Relaxed structures from a DFT study of an adatom of Na on free-standing monolayer 2H-MoS2

They can include metastable forms and reference structures, such as a clean host or a free molecule. Learned potentials proposed many of the starting structures, and made any amorphous part.

A slab (Mo36NaS72, net moment 1 μB), relaxed in HSE06:
109
Lattice="18.902 0 0 -9.451 16.3696 0 0 0 19" pbc="T T F"
S 0 1.826 6.942
S 3.157 1.822 6.93
S 6.304 1.82 6.927
S 9.451 1.821 6.923
S 12.598 1.82 6.927
S 15.746 1.823 6.93
S -1.579 4.549 6.928
S 1.58 4.549 6.928
S 4.728 4.55 6.927
S 7.877 4.547 6.923
S 11.026 4.548 6.923
S 14.174 4.55 6.927
S -3.151 7.277 6.922
S 0 7.276 6.924
S 3.151 7.276 6.922
S 6.303 7.274 6.923
S 9.451 7.275 6.923
S 12.599 7.274 6.923
S -4.725 10.003 6.923
S -1.576 10.003 6.921
S 1.576 10.004 6.921
S 4.725 10.003 6.922
S 7.876 10 6.927
S 11.027 10.001 6.927
S -6.301 12.727 6.928
S -3.149 12.732 6.924
S 0 12.733 6.921
S 3.15 12.732 6.924
S 6.302 12.728 6.928
S 9.451 12.725 6.93
S -7.87 15.457 6.942
S -4.722 15.463 6.928
S -1.574 15.46 6.923
S 1.574 15.46 6.923
S 4.722 15.463 6.929
S 7.87 15.457 6.943
Mo 0 0 8.478
Mo 3.166 0.011 8.478
Mo 6.307 -0.001 8.472
Mo 9.451 0.001 8.469
Mo 12.595 -0.001 8.472
Mo 15.736 0.011 8.478
Mo 1.592 2.736 8.478
Mo 4.731 2.732 8.476
Mo 7.879 2.731 8.471
Mo 11.024 2.731 8.471
Mo 14.172 2.731 8.476
Mo 17.311 2.737 8.478
Mo -3.152 5.463 8.472
Mo 0 5.459 8.472
Mo 3.153 5.463 8.472
Mo 6.304 5.458 8.47
Mo 9.451 5.457 8.47
Mo 12.598 5.458 8.471
Mo -4.726 8.185 8.469
Mo -1.575 8.187 8.468
Mo 1.576 8.187 8.468
Mo 4.727 8.184 8.469
Mo 7.877 8.181 8.471
Mo 11.026 8.182 8.471
Mo -6.297 10.908 8.472
Mo -3.149 10.912 8.468
Mo 0 10.913 8.467
Mo 3.149 10.912 8.468
Mo 6.297 10.908 8.472
Mo 9.451 10.908 8.476
Mo -4.723 13.641 8.472
Mo -1.573 13.641 8.468
Mo 1.574 13.641 8.468
Mo 4.724 13.64 8.472
Mo 7.877 13.623 8.479
Mo 11.025 13.623 8.478
S 0 1.841 10.014
S 3.163 1.826 10.025
S 6.31 1.819 10.018
S 9.451 1.82 10.016
S 12.593 1.819 10.018
S 15.74 1.826 10.025
S 7.877 4.548 10.017
S 11.025 4.548 10.017
S -1.581 4.559 10.018
S 1.582 4.559 10.018
S 4.73 4.555 10.018
S 14.172 4.555 10.018
S -3.15 7.28 10.016
S 0 7.281 10.014
S 3.151 7.28 10.016
S 6.302 7.275 10.016
S 9.451 7.274 10.017
S 12.6 7.275 10.016
S -4.721 10.001 10.016
S -1.574 10.004 10.014
S 1.575 10.004 10.014
S 4.722 10.001 10.016
S 7.872 9.996 10.018
S 11.031 9.996 10.018
S -6.294 12.721 10.018
S -3.145 12.73 10.014
S 0 12.731 10.014
S 3.146 12.729 10.014
S 6.294 12.721 10.018
S 9.451 12.719 10.025
S -7.856 15.45 10.014
S 7.856 15.449 10.014
S -4.712 15.46 10.018
S -1.571 15.458 10.016
S 1.571 15.458 10.016
S 4.713 15.46 10.018
Na 0.001 -0.001 12.079

A slab (Mo36NaS72, net moment 1 μB), relaxed in HSE06:
109
Lattice="18.902 0 0 -9.451 16.3696 0 0 0 19" pbc="T T F"
S 0.001 1.823 6.922
S 3.154 1.822 6.92
S 6.303 1.819 6.916
S 9.452 1.82 6.914
S 12.598 1.82 6.917
S 15.746 1.82 6.92
S -1.578 4.547 6.917
S 1.577 4.546 6.916
S 4.728 4.548 6.915
S 7.876 4.547 6.914
S 11.025 4.546 6.914
S 14.175 4.549 6.915
S -3.151 7.274 6.913
S 0 7.276 6.913
S 3.15 7.275 6.914
S 6.301 7.272 6.915
S 9.452 7.273 6.916
S 12.6 7.274 6.915
S -4.725 10.003 6.916
S -1.576 10.004 6.912
S 1.575 10.003 6.913
S 4.726 10.003 6.916
S 7.875 9.998 6.921
S 11.026 9.997 6.922
S -6.3 12.731 6.921
S -3.15 12.732 6.916
S 0 12.733 6.913
S 3.149 12.733 6.916
S 6.298 12.729 6.921
S 9.452 12.725 6.93
S -7.869 15.462 6.93
S -4.721 15.464 6.921
S -1.575 15.462 6.914
S 1.574 15.46 6.914
S 4.722 15.465 6.92
S 7.868 15.464 6.932
Mo 0.001 0.009 8.467
Mo 3.164 0.01 8.471
Mo 6.307 0.002 8.463
Mo 9.451 0.001 8.46
Mo 12.595 0.001 8.464
Mo 15.736 0.01 8.472
Mo 1.579 2.732 8.465
Mo 4.73 2.731 8.464
Mo 7.877 2.729 8.461
Mo 11.024 2.729 8.461
Mo 14.173 2.732 8.464
Mo 17.322 2.731 8.465
Mo -3.152 5.458 8.461
Mo 0.001 5.458 8.46
Mo 3.151 5.458 8.461
Mo 6.302 5.455 8.461
Mo 9.451 5.454 8.461
Mo 12.6 5.456 8.461
Mo -4.725 8.183 8.461
Mo -1.575 8.185 8.458
Mo 1.575 8.185 8.458
Mo 4.725 8.183 8.461
Mo 7.876 8.179 8.464
Mo 11.027 8.178 8.464
Mo -6.298 10.91 8.465
Mo -3.149 10.912 8.46
Mo 0 10.913 8.458
Mo 3.149 10.911 8.46
Mo 6.298 10.908 8.465
Mo 9.45 10.897 8.471
Mo -7.868 13.636 8.468
Mo -4.722 13.641 8.465
Mo -1.573 13.642 8.46
Mo 1.573 13.642 8.46
Mo 4.721 13.644 8.465
Mo 7.868 13.635 8.468
S 0.001 1.831 10.01
S 3.158 1.831 10.012
S 6.307 1.82 10.009
S 9.451 1.82 10.007
S 12.595 1.822 10.008
S 15.743 1.83 10.012
S 7.876 4.547 10.007
S 11.025 4.546 10.007
S -1.578 4.553 10.007
S 1.577 4.552 10.007
S 4.728 4.551 10.007
S 14.175 4.552 10.007
S -3.149 7.275 10.006
S 0 7.278 10.004
S 3.148 7.276 10.005
S 6.299 7.27 10.007
S 9.452 7.269 10.009
S 12.603 7.271 10.007
S -4.72 10 10.007
S -1.574 10.003 10.005
S 1.573 10.002 10.004
S 4.721 10 10.007
S 7.868 9.991 10.011
S 11.032 9.99 10.01
S -6.292 12.727 10.011
S -3.144 12.729 10.007
S 0 12.731 10.005
S 3.143 12.73 10.006
S 6.291 12.725 10.01
S 9.452 12.718 10.007
S -7.863 15.466 10.006
S -4.711 15.462 10.01
S -1.571 15.46 10.007
S 1.57 15.459 10.007
S 4.711 15.463 10.012
S 7.861 15.468 10.005
Na 9.447 14.555 12.088

A slab (Mo36NaS72, charge -1), relaxed in r2SCAN+rVV10:
109
Lattice="19.0338 0 0 -9.5169 16.4837 0 0 0 19" pbc="T T F"
S 0.009 1.836 6.975
S 3.182 1.834 6.966
S 6.349 1.832 6.964
S 9.516 1.832 6.964
S 12.683 1.834 6.965
S 15.855 1.836 6.975
S -1.585 4.585 6.967
S 1.594 4.585 6.966
S 4.763 4.581 6.964
S 7.932 4.58 6.963
S 11.101 4.581 6.964
S 14.271 4.585 6.965
S -3.172 7.328 6.966
S 0.003 7.328 6.966
S 3.175 7.329 6.964
S 6.347 7.326 6.963
S 9.518 7.326 6.963
S 12.689 7.328 6.964
S -4.757 10.074 6.964
S -1.585 10.074 6.964
S 1.587 10.074 6.964
S 4.759 10.071 6.964
S 7.932 10.07 6.964
S 11.106 10.071 6.964
S -6.342 12.819 6.966
S -3.17 12.821 6.964
S 0.001 12.821 6.964
S 3.172 12.819 6.965
S 6.344 12.813 6.965
S 9.52 12.813 6.965
S -7.925 15.565 6.967
S -4.755 15.568 6.966
S -1.585 15.568 6.964
S 1.585 15.568 6.965
S 4.755 15.565 6.967
S 7.932 15.56 6.975
Mo 3.179 0.001 8.518
Mo 6.348 0 8.517
Mo 9.516 0 8.516
Mo 12.686 0.001 8.518
Mo 7.932 2.749 8.516
Mo -1.585 2.76 8.517
Mo 1.607 2.759 8.519
Mo 4.767 2.75 8.517
Mo 11.098 2.75 8.517
Mo 14.258 2.759 8.519
Mo -3.174 5.499 8.518
Mo 0.004 5.499 8.518
Mo 3.179 5.499 8.517
Mo 6.348 5.496 8.516
Mo 9.516 5.496 8.516
Mo 12.685 5.499 8.517
Mo -4.758 8.244 8.517
Mo -1.585 8.244 8.517
Mo 1.589 8.244 8.516
Mo 4.761 8.241 8.516
Mo 7.932 8.24 8.516
Mo 11.103 8.241 8.516
Mo -6.342 10.987 8.517
Mo -3.171 10.99 8.516
Mo 0.001 10.99 8.516
Mo 3.173 10.987 8.516
Mo 6.345 10.982 8.517
Mo 9.519 10.982 8.517
Mo -7.927 13.732 8.518
Mo -4.755 13.736 8.517
Mo -1.585 13.737 8.516
Mo 1.586 13.736 8.517
Mo 4.758 13.732 8.518
Mo 7.932 13.714 8.519
Mo -9.505 16.478 8.517
Mo 6.336 16.478 8.517
S 0.021 1.843 10.058
S 3.188 1.834 10.069
S 6.35 1.832 10.068
S 9.514 1.832 10.068
S 12.677 1.834 10.069
S 15.843 1.843 10.057
S -1.585 4.588 10.069
S 1.597 4.59 10.069
S 4.765 4.582 10.069
S 7.932 4.58 10.068
S 11.099 4.582 10.069
S 14.268 4.59 10.069
S -3.172 7.331 10.068
S 0.003 7.331 10.068
S 3.176 7.33 10.068
S 6.347 7.326 10.068
S 9.517 7.326 10.068
S 12.688 7.33 10.069
S -4.756 10.074 10.069
S -1.585 10.075 10.068
S 1.587 10.074 10.068
S 4.758 10.07 10.068
S 7.932 10.068 10.069
S 11.106 10.07 10.069
S -6.34 12.818 10.068
S -3.17 12.82 10.068
S 0 12.82 10.068
S 3.171 12.817 10.068
S 6.341 12.808 10.069
S 9.523 12.808 10.069
S 7.932 15.545 10.057
S -7.921 15.564 10.07
S -4.752 15.567 10.068
S -1.585 15.567 10.068
S 1.583 15.567 10.068
S 4.752 15.563 10.069
Na 17.449 0.917 12.037

A slab (Mo36NaS72, charge -1), relaxed in r2SCAN+rVV10:
109
Lattice="19.0338 0 0 -9.5169 16.4837 0 0 0 19" pbc="T T F"
S 0.006 1.84 6.973
S 3.179 1.837 6.965
S 6.346 1.835 6.963
S 9.514 1.835 6.964
S 12.68 1.837 6.965
S 15.853 1.839 6.973
S -1.587 4.587 6.966
S 1.591 4.588 6.964
S 4.761 4.584 6.963
S 7.93 4.583 6.962
S 11.099 4.584 6.964
S 14.268 4.588 6.965
S -3.174 7.332 6.964
S 0 7.332 6.964
S 3.173 7.332 6.963
S 6.345 7.329 6.962
S 9.515 7.329 6.962
S 12.687 7.331 6.963
S -4.759 10.077 6.963
S -1.587 10.078 6.963
S 1.585 10.077 6.963
S 4.757 10.075 6.963
S 7.93 10.073 6.963
S 11.103 10.074 6.963
S -6.344 12.822 6.965
S -3.173 12.824 6.963
S -0.001 12.824 6.963
S 3.17 12.822 6.965
S 6.342 12.816 6.964
S 9.518 12.816 6.964
S -7.927 15.569 6.966
S -4.757 15.571 6.965
S -1.587 15.571 6.964
S 1.583 15.571 6.965
S 4.753 15.569 6.966
S 7.93 15.563 6.973
Mo 3.177 0.004 8.518
Mo 6.346 0.003 8.516
Mo 9.514 0.003 8.516
Mo 12.683 0.004 8.518
Mo -1.587 2.762 8.516
Mo 1.604 2.762 8.518
Mo 4.764 2.753 8.517
Mo 7.93 2.752 8.516
Mo 11.096 2.754 8.517
Mo 14.256 2.762 8.518
Mo -3.176 5.502 8.517
Mo 0.002 5.502 8.517
Mo 3.177 5.502 8.516
Mo 6.346 5.499 8.515
Mo 9.514 5.499 8.515
Mo 12.683 5.502 8.517
Mo -4.761 8.247 8.515
Mo -1.587 8.248 8.516
Mo 1.586 8.247 8.515
Mo 4.759 8.245 8.515
Mo 7.93 8.243 8.515
Mo 11.101 8.245 8.515
Mo -6.344 10.99 8.515
Mo -3.173 10.993 8.515
Mo -0.001 10.993 8.515
Mo 3.17 10.99 8.515
Mo 6.343 10.985 8.516
Mo 9.517 10.985 8.516
Mo -7.93 13.735 8.517
Mo -4.757 13.739 8.516
Mo -1.587 13.74 8.516
Mo 1.583 13.739 8.516
Mo 4.756 13.735 8.517
Mo 7.93 13.718 8.518
Mo -9.507 16.481 8.515
Mo 6.333 16.481 8.516
S 0.019 1.846 10.056
S 3.185 1.837 10.068
S 6.348 1.835 10.068
S 9.512 1.835 10.068
S 12.675 1.837 10.068
S 15.841 1.846 10.056
S -1.587 4.592 10.068
S 1.594 4.593 10.068
S 4.763 4.585 10.068
S 7.93 4.583 10.068
S 11.097 4.585 10.068
S 14.266 4.593 10.068
S -3.175 7.334 10.067
S 0.001 7.334 10.067
S 3.174 7.333 10.067
S 6.345 7.329 10.067
S 9.515 7.329 10.067
S 12.686 7.333 10.068
S -4.759 10.077 10.067
S -1.587 10.078 10.067
S 1.585 10.077 10.067
S 4.756 10.073 10.067
S 7.93 10.071 10.068
S 11.104 10.073 10.067
S -6.343 12.82 10.067
S -3.172 12.823 10.068
S -0.002 12.823 10.068
S 3.168 12.82 10.067
S 6.339 12.811 10.068
S 9.521 12.811 10.068
S 7.93 15.549 10.056
S -7.924 15.567 10.068
S -4.755 15.57 10.068
S -1.587 15.57 10.068
S 1.581 15.57 10.068
S 4.75 15.566 10.068
Na 17.448 0.914 12.038

A slab (Mo36NaS72, charge -1), relaxed in r2SCAN+rVV10:
109
Lattice="19.0338 0 0 -9.5169 16.4837 0 0 0 19" pbc="T T F"
S 0 1.836 6.975
S 3.181 1.836 6.966
S 6.349 1.833 6.968
S 9.516 1.833 6.966
S 12.684 1.833 6.968
S 15.852 1.836 6.966
S -1.591 4.583 6.966
S 1.59 4.583 6.966
S 4.763 4.58 6.968
S 7.932 4.579 6.967
S 11.101 4.579 6.967
S 14.27 4.58 6.968
S -3.174 7.327 6.965
S 0 7.327 6.964
S 3.174 7.327 6.965
S 6.346 7.324 6.966
S 9.517 7.323 6.967
S 12.687 7.324 6.966
S -4.758 10.07 6.965
S -1.586 10.072 6.963
S 1.586 10.072 6.963
S 4.757 10.07 6.965
S 7.931 10.067 6.968
S 11.102 10.067 6.968
S -6.342 12.814 6.966
S -3.171 12.819 6.964
S 0 12.819 6.964
S 3.17 12.819 6.964
S 6.342 12.813 6.966
S 9.516 12.809 6.966
S -7.926 15.564 6.975
S -4.752 15.568 6.966
S -1.584 15.567 6.965
S 1.583 15.567 6.965
S 4.751 15.568 6.966
S 7.926 15.564 6.975
Mo 0 -0.001 8.517
Mo 3.188 0.009 8.518
Mo 6.35 0 8.518
Mo 9.517 0.001 8.518
Mo 12.683 0 8.518
Mo 15.845 0.009 8.518
Mo 4.764 2.75 8.522
Mo 7.934 2.748 8.52
Mo 11.1 2.748 8.52
Mo 14.269 2.75 8.522
Mo 1.602 2.755 8.518
Mo 17.431 2.755 8.518
Mo -3.176 5.498 8.518
Mo 0 5.498 8.517
Mo 3.176 5.498 8.518
Mo 6.348 5.495 8.52
Mo 9.517 5.494 8.52
Mo 12.686 5.496 8.52
Mo -1.586 8.242 8.516
Mo 1.586 8.242 8.516
Mo 4.759 8.24 8.518
Mo 7.93 8.237 8.52
Mo 11.103 8.237 8.52
Mo 14.274 8.24 8.518
Mo -3.171 10.988 8.516
Mo 0 10.988 8.516
Mo 3.171 10.987 8.516
Mo 6.342 10.982 8.518
Mo 9.517 10.982 8.522
Mo 12.691 10.982 8.518
Mo -4.755 13.733 8.517
Mo -1.585 13.734 8.516
Mo 1.585 13.735 8.516
Mo 4.754 13.733 8.517
Mo 7.931 13.717 8.518
Mo 11.102 13.717 8.518
S 3.181 1.836 10.072
S 6.351 1.831 10.071
S 9.517 1.831 10.072
S 12.682 1.831 10.071
S 15.852 1.836 10.072
S 0 1.856 10.056
S -1.591 4.588 10.068
S 1.591 4.588 10.068
S 4.762 4.583 10.071
S 7.932 4.579 10.073
S 11.101 4.579 10.072
S 14.271 4.584 10.071
S -3.173 7.329 10.069
S 0 7.329 10.068
S 3.172 7.329 10.069
S 6.344 7.325 10.071
S 9.517 7.323 10.072
S 12.689 7.325 10.072
S -4.756 10.07 10.069
S -1.586 10.073 10.068
S 1.585 10.073 10.068
S 4.755 10.07 10.069
S 7.928 10.066 10.071
S 11.106 10.066 10.071
S -6.339 12.81 10.068
S -3.17 12.818 10.068
S 0 12.819 10.068
S 3.169 12.818 10.068
S 6.338 12.81 10.068
S 9.517 12.809 10.072
S -7.909 15.554 10.057
S -4.748 15.566 10.068
S -1.583 15.566 10.069
S 1.582 15.565 10.069
S 4.747 15.566 10.068
S 7.909 15.554 10.057
Na 19.032 -0.001 12.037

A slab (Mo36NaS72, charge -2, net moment 1 μB), relaxed in r2SCAN+rVV10:
109
Lattice="19.0338 0 0 -9.5169 16.4837 0 0 0 19" pbc="T T F"
S 0.002 1.832 6.922
S 3.175 1.836 6.919
S 6.346 1.832 6.912
S 9.515 1.831 6.913
S 12.684 1.832 6.913
S 15.862 1.834 6.926
S -1.585 4.58 6.92
S 1.592 4.579 6.919
S 4.762 4.58 6.912
S 7.932 4.579 6.911
S 11.102 4.58 6.913
S 14.272 4.579 6.917
S -3.173 7.325 6.916
S 0 7.326 6.916
S 3.173 7.327 6.912
S 6.346 7.326 6.911
S 9.517 7.326 6.91
S 12.689 7.328 6.912
S -4.758 10.074 6.913
S -1.585 10.074 6.913
S 1.586 10.074 6.914
S 4.758 10.072 6.913
S 7.931 10.071 6.913
S 11.105 10.072 6.912
S -6.345 12.82 6.916
S -3.172 12.821 6.913
S -0.001 12.82 6.913
S 3.174 12.822 6.917
S 6.343 12.815 6.913
S 9.516 12.817 6.918
S -7.929 15.568 6.92
S -4.758 15.568 6.916
S -1.586 15.567 6.914
S 1.588 15.569 6.917
S 4.76 15.568 6.923
S 7.933 15.567 6.926
Mo 0.011 0.002 8.473
Mo 3.176 0.001 8.469
Mo 6.347 0.002 8.465
Mo 9.516 -0.001 8.465
Mo 12.687 0.006 8.469
Mo 1.589 2.749 8.472
Mo 7.928 2.748 8.463
Mo 11.101 2.748 8.465
Mo 14.256 2.748 8.467
Mo -1.578 2.755 8.473
Mo 4.768 2.753 8.465
Mo -3.171 5.496 8.47
Mo 0.003 5.497 8.469
Mo 3.182 5.5 8.465
Mo 6.346 5.495 8.463
Mo 9.516 5.497 8.463
Mo 12.685 5.499 8.464
Mo -4.758 8.244 8.464
Mo -1.589 8.243 8.466
Mo 1.589 8.243 8.465
Mo 4.758 8.239 8.463
Mo 7.933 8.24 8.463
Mo 11.1 8.24 8.463
Mo -6.342 10.988 8.464
Mo -3.172 10.989 8.464
Mo 0 10.99 8.464
Mo 3.172 10.988 8.465
Mo 6.345 10.987 8.465
Mo 9.519 10.983 8.464
Mo -7.929 13.736 8.47
Mo -4.759 13.733 8.466
Mo -1.585 13.736 8.464
Mo 1.582 13.734 8.466
Mo 4.763 13.731 8.469
Mo 7.922 13.72 8.467
Mo 6.342 16.482 8.476
S 0.013 1.838 10.023
S 3.185 1.835 10.019
S 6.348 1.832 10.016
S 9.513 1.832 10.015
S 12.676 1.835 10.022
S 15.851 1.841 10.019
S -1.585 4.589 10.023
S 1.596 4.588 10.019
S 4.765 4.582 10.017
S 7.932 4.58 10.014
S 11.099 4.582 10.014
S 14.268 4.584 10.017
S -3.174 7.33 10.016
S 0.001 7.33 10.016
S 3.175 7.329 10.016
S 6.347 7.326 10.014
S 9.516 7.325 10.015
S 12.688 7.329 10.015
S -4.758 10.074 10.015
S -1.586 10.075 10.016
S 1.586 10.074 10.015
S 4.757 10.069 10.015
S 7.932 10.068 10.014
S 11.105 10.071 10.015
S -6.342 12.817 10.016
S -3.171 12.82 10.016
S -0.002 12.819 10.017
S 3.171 12.818 10.016
S 6.341 12.807 10.022
S 9.518 12.811 10.016
S -7.922 15.563 10.023
S -4.754 15.567 10.016
S -1.585 15.567 10.015
S 1.584 15.568 10.016
S 4.751 15.563 10.022
S 7.934 15.554 10.02
Na 17.44 0.911 12.09

A slab (Mo36NaS72, charge -2, net moment 3 μB), relaxed in r2SCAN+rVV10:
109
Lattice="19.0338 0 0 -9.5169 16.4837 0 0 0 19" pbc="T T F"
S -0.003 1.829 6.895
S 3.173 1.836 6.887
S 6.345 1.831 6.882
S 9.517 1.831 6.882
S 12.689 1.835 6.887
S 15.866 1.829 6.896
S -1.586 4.574 6.895
S 1.59 4.577 6.887
S 4.76 4.579 6.882
S 7.931 4.579 6.879
S 11.102 4.579 6.882
S 14.272 4.577 6.887
S -3.171 7.322 6.887
S 0 7.321 6.887
S 3.173 7.326 6.881
S 6.346 7.325 6.879
S 9.517 7.325 6.879
S 12.69 7.326 6.882
S -4.758 10.073 6.884
S -1.586 10.073 6.883
S 1.586 10.073 6.884
S 4.758 10.073 6.882
S 7.931 10.072 6.883
S 11.104 10.073 6.882
S -6.347 12.823 6.887
S -3.172 12.82 6.883
S 0 12.82 6.883
S 3.176 12.823 6.887
S 6.348 12.818 6.887
S 9.514 12.818 6.887
S -7.934 15.57 6.895
S -4.762 15.569 6.887
S -1.586 15.567 6.884
S 1.59 15.569 6.887
S 4.762 15.57 6.895
S 7.931 15.572 6.896
Mo 3.173 0.006 8.442
Mo 6.346 0 8.435
Mo 9.516 0 8.435
Mo 12.689 0.006 8.442
Mo 4.764 2.749 8.435
Mo 7.931 2.749 8.432
Mo 11.098 2.749 8.435
Mo 1.592 2.75 8.441
Mo 14.269 2.751 8.44
Mo 0.006 5.491 8.442
Mo 3.177 5.498 8.435
Mo 6.347 5.496 8.432
Mo 9.515 5.495 8.432
Mo 12.685 5.498 8.435
Mo 15.857 5.492 8.442
Mo -4.758 8.242 8.435
Mo -1.586 8.243 8.437
Mo 1.587 8.242 8.435
Mo 4.76 8.241 8.432
Mo 7.931 8.239 8.432
Mo 11.102 8.241 8.433
Mo -6.344 10.988 8.435
Mo -3.171 10.989 8.435
Mo 0 10.989 8.435
Mo 3.173 10.988 8.435
Mo 6.344 10.984 8.435
Mo 9.518 10.983 8.435
Mo -4.756 13.735 8.437
Mo -1.586 13.735 8.435
Mo 1.585 13.735 8.437
Mo 4.764 13.733 8.442
Mo 7.931 13.729 8.441
Mo 11.098 13.733 8.442
Mo 0.001 0 8.452
Mo 15.861 -0.001 8.452
Mo -1.585 2.747 8.452
S 0.008 1.836 10.007
S 3.184 1.837 9.993
S 6.348 1.832 9.987
S 9.514 1.832 9.987
S 12.679 1.837 9.993
S 15.854 1.836 10.006
S -1.586 4.589 9.998
S 1.597 4.585 9.993
S 4.764 4.582 9.985
S 7.931 4.581 9.985
S 11.098 4.582 9.985
S 14.265 4.585 9.993
S -3.173 7.328 9.988
S 0.002 7.327 9.988
S 3.175 7.328 9.987
S 6.347 7.325 9.985
S 9.515 7.325 9.985
S 12.687 7.328 9.987
S -4.758 10.073 9.986
S -1.586 10.075 9.988
S 1.586 10.073 9.986
S 4.758 10.07 9.987
S 7.931 10.067 9.985
S 11.104 10.07 9.987
S -6.343 12.818 9.988
S -3.17 12.819 9.988
S -0.002 12.819 9.988
S 3.172 12.818 9.988
S 6.344 12.808 9.993
S 9.518 12.808 9.993
S -7.921 15.563 9.998
S -4.756 15.568 9.988
S -1.586 15.567 9.986
S 1.584 15.568 9.988
S 4.75 15.563 9.999
S 7.932 15.559 10.006
Na 17.443 0.915 12.121

A slab (Mo36NaS72, charge +1), relaxed in rev-vdW-DF2:
109
Lattice="19.0201 0 0 -9.5101 16.4719 0 0 0 19" pbc="T T F"
S 3.174 1.832 6.844
S 6.341 1.832 6.838
S 9.511 1.832 6.834
S 12.68 1.833 6.839
S 15.848 1.833 6.846
S -1.588 4.574 6.841
S 1.588 4.574 6.841
S 4.758 4.575 6.837
S 7.926 4.576 6.834
S 11.095 4.576 6.835
S 14.263 4.575 6.839
S -3.172 7.32 6.835
S 0 7.318 6.835
S 3.172 7.32 6.834
S 6.342 7.32 6.834
S 9.51 7.32 6.835
S 12.678 7.32 6.835
S -4.757 10.065 6.835
S -1.586 10.066 6.833
S 1.586 10.066 6.833
S 4.757 10.066 6.835
S 7.927 10.065 6.838
S 11.093 10.065 6.839
S -6.343 12.81 6.842
S -3.172 12.813 6.836
S 0 12.813 6.833
S 3.173 12.813 6.835
S 6.344 12.811 6.841
S 9.511 12.808 6.846
S -4.756 15.56 6.842
S -1.585 15.559 6.835
S 1.586 15.559 6.835
S 4.756 15.56 6.842
S 0 1.832 6.853
S -7.924 15.555 6.854
S 7.924 15.556 6.854
Mo 0 0 8.415
Mo 3.178 0.005 8.416
Mo 6.343 0.002 8.407
Mo 9.511 0.002 8.403
Mo 12.678 0.002 8.407
Mo 15.843 0.006 8.417
Mo 1.595 2.75 8.415
Mo 4.76 2.748 8.411
Mo 7.927 2.747 8.404
Mo 11.094 2.747 8.405
Mo 14.261 2.748 8.412
Mo 17.427 2.75 8.417
Mo -3.173 5.492 8.407
Mo 0.001 5.49 8.407
Mo 3.174 5.493 8.406
Mo 6.343 5.491 8.404
Mo 9.51 5.49 8.403
Mo 12.678 5.491 8.405
Mo -1.586 8.236 8.402
Mo 1.586 8.236 8.402
Mo 4.757 8.235 8.402
Mo 7.926 8.233 8.404
Mo 11.094 8.233 8.405
Mo 14.264 8.235 8.403
Mo -3.171 10.981 8.403
Mo 0 10.981 8.401
Mo 3.171 10.981 8.402
Mo 6.341 10.978 8.407
Mo 9.51 10.976 8.412
Mo 12.68 10.978 8.407
Mo -4.756 13.727 8.408
Mo -1.585 13.728 8.402
Mo 1.585 13.728 8.402
Mo 4.756 13.727 8.408
Mo 7.926 13.718 8.417
Mo 11.095 13.717 8.417
S 0.001 1.845 9.978
S 3.181 1.837 9.982
S 6.348 1.832 9.975
S 9.51 1.831 9.972
S 12.673 1.832 9.976
S 15.84 1.837 9.983
S -1.589 4.586 9.977
S 1.591 4.586 9.976
S 4.761 4.581 9.975
S 7.927 4.576 9.972
S 11.093 4.577 9.973
S 14.26 4.582 9.976
S -3.171 7.324 9.972
S 0 7.324 9.971
S 3.172 7.324 9.971
S 6.341 7.32 9.972
S 9.51 7.318 9.973
S 12.679 7.321 9.973
S -4.753 10.063 9.973
S -1.584 10.066 9.969
S 1.585 10.066 9.969
S 4.753 10.063 9.972
S 7.923 10.058 9.976
S 11.097 10.058 9.976
S -6.333 12.802 9.978
S -3.167 12.81 9.972
S 0.001 12.811 9.969
S 3.168 12.81 9.972
S 6.334 12.802 9.978
S 9.51 12.799 9.983
S -7.913 15.55 9.978
S -4.744 15.556 9.977
S -1.581 15.556 9.972
S 1.582 15.556 9.972
S 4.744 15.556 9.977
S 7.913 15.55 9.979
Na 0.003 0.002 12.167
